Relaxed point defects in GaNaAs2Sr3Te2 (P21/c)

Each is one defect in a periodic cell, named by the atoms that it adds and removes. Nearby atoms may have rearranged, and its site needn't be the most stable one. Unless it was free, the lattice is the bulk crystal's, which may come from another functional.

One Te vacancy (As16Ga8Na8Sr24Te15, charge +2), relaxed in r2SCAN+rVV10:
71
Lattice="1.3356 9.203 -7.698 1.3356 -9.203 -7.698 -15.3178 0 -0.0444" pbc="T T T"
Sr -1.161 1.104 -14.066
Sr -5.157 -1.288 -13.386
As 0.352 -1.35 -12.694
Sr -9.616 1.117 -12.67
As 0.513 3.661 -12.306
Na -12.294 -1.073 -12.059
Ga -12.315 3.364 -11.995
Te -3.545 -3.547 -11.866
Te -3.621 1.197 -11.907
Te -7.704 -1.161 -11.362
Te -7.702 3.431 -11.315
Ga 0.96 -3.357 -11.147
Na 0.933 1.064 -11.08
As -11.835 -3.637 -10.859
As -11.699 1.354 -10.431
Sr -1.864 -1.125 -10.339
Sr -1.791 -5.753 -10.185
Sr -1.828 3.49 -10.222
Sr -5.958 -3.458 -9.652
Sr -6.007 1.14 -9.652
Sr -5.964 5.733 -9.647
Sr -10.238 -5.588 -9.055
Sr -10.116 -1.098 -9.072
Sr -10.088 3.467 -8.945
As -0.308 -3.267 -8.84
As -0.302 5.949 -8.836
As -0.158 0.951 -8.461
As -0.14 -8.25 -8.433
Na -12.946 -3.515 -8.223
Na -12.951 5.622 -8.197
Ga -12.949 -7.976 -8.144
Te -4.267 -1.135 -8.075
Ga -12.983 1.25 -8.132
Te -4.296 8.096 -8.059
Te -4.29 -5.828 -8.015
Te -4.257 3.399 -8.036
Te -8.38 -3.456 -7.426
Te -8.381 1.128 -7.386
Te -8.399 5.891 -7.428
Ga 0.325 -1.253 -7.304
Ga 0.325 7.943 -7.283
Na 0.31 -5.663 -7.212
Na 0.277 3.534 -7.216
As -12.467 -0.952 -7.013
As -12.456 8.241 -6.969
As -12.292 -5.958 -6.627
As -12.335 3.247 -6.6
Sr -2.526 -3.467 -6.507
Sr -2.531 5.713 -6.501
Sr -2.485 1.098 -6.401
Sr -6.627 -1.129 -5.797
Sr -6.684 3.459 -5.81
Sr -6.55 -5.595 -5.697
Sr -10.801 -3.492 -5.226
Sr -10.815 5.706 -5.221
Sr -10.766 1.122 -5.098
As -0.968 -1.337 -4.994
As -0.82 3.635 -4.596
Na -13.603 -1.048 -4.437
Ga -13.636 3.349 -4.322
Te -4.878 -3.409 -4.169
Te -4.869 1.21 -4.211
Te -9.064 -1.167 -3.504
Te -9.058 3.439 -3.469
Ga -0.367 -3.331 -3.445
Na -0.36 1.058 -3.363
As -13.157 -3.64 -3.141
As -12.963 1.317 -2.715
Sr -3.163 -1.088 -2.624
Sr -7.201 1.141 -2.085
Sr -11.665 -1.32 -1.527

One Te vacancy (As16Ga8Na8Sr24Te15, charge +1, atomic moments summing to 0.2 μB), loosely relaxed in r2SCAN+rVV10:
71
Lattice="1.3356 9.203 -7.698 1.3356 -9.203 -7.698 -15.3178 0 -0.0444" pbc="T T T"
Sr -1.167 1.1 -14.083
Sr -5.266 -1.154 -13.493
Sr -9.486 1.12 -12.785
As 0.363 -1.348 -12.688
As 0.518 3.658 -12.297
Na -12.265 -1.076 -12.073
Ga -12.297 3.361 -11.994
Te -3.592 -3.474 -11.913
Te -3.599 1.201 -11.89
Te -7.713 -1.181 -11.32
Te -7.705 3.451 -11.274
Ga 0.985 -3.356 -11.141
Na 0.947 1.061 -11.069
As -11.809 -3.659 -10.84
As -11.668 1.345 -10.461
Sr -1.871 -1.13 -10.337
Sr -1.833 -5.713 -10.218
Sr -1.839 3.496 -10.221
Sr -5.956 -3.455 -9.643
Sr -6.002 1.137 -9.642
Sr -5.956 5.728 -9.641
Sr -10.122 -1.101 -9.066
Sr -10.146 -5.696 -8.972
Sr -10.092 3.467 -8.948
As -0.301 -3.265 -8.841
As -0.302 5.944 -8.838
As -0.16 0.951 -8.452
As -0.149 -8.254 -8.439
Na -12.929 -3.531 -8.228
Na -12.941 5.639 -8.208
Ga -12.956 -7.968 -8.146
Te -4.259 -1.133 -8.066
Ga -12.969 1.249 -8.147
Te -4.276 8.079 -8.065
Te -4.261 -5.81 -8.022
Te -4.252 3.398 -8.027
Te -8.386 -3.426 -7.427
Te -8.379 1.128 -7.385
Te -8.395 5.846 -7.431
Ga 0.324 -1.253 -7.298
Ga 0.324 7.945 -7.288
Na 0.297 -5.665 -7.214
Na 0.274 3.535 -7.213
As -12.474 -0.954 -7.004
As -12.461 8.243 -6.984
As -12.313 -5.948 -6.618
As -12.337 3.253 -6.604
Sr -2.534 -3.469 -6.5
Sr -2.54 5.721 -6.5
Sr -2.511 1.101 -6.386
Sr -6.642 -5.716 -5.797
Sr -6.625 -1.14 -5.801
Sr -6.677 3.463 -5.809
Sr -10.797 -3.496 -5.227
Sr -10.801 5.697 -5.22
Sr -10.765 1.123 -5.109
As -0.969 -1.337 -4.988
As -0.824 3.64 -4.594
Na -13.596 -1.055 -4.398
Ga -13.631 3.343 -4.312
Te -4.922 -3.471 -4.207
Te -4.926 1.204 -4.166
Te -9.055 -1.19 -3.539
Te -9.052 3.45 -3.5
Ga -0.348 -3.337 -3.439
Na -0.373 1.06 -3.356
As -13.14 -3.633 -3.13
As -12.98 1.325 -2.734
Sr -3.196 -1.118 -2.639
Sr -7.323 1.139 -1.95
Sr -11.545 -1.188 -1.429
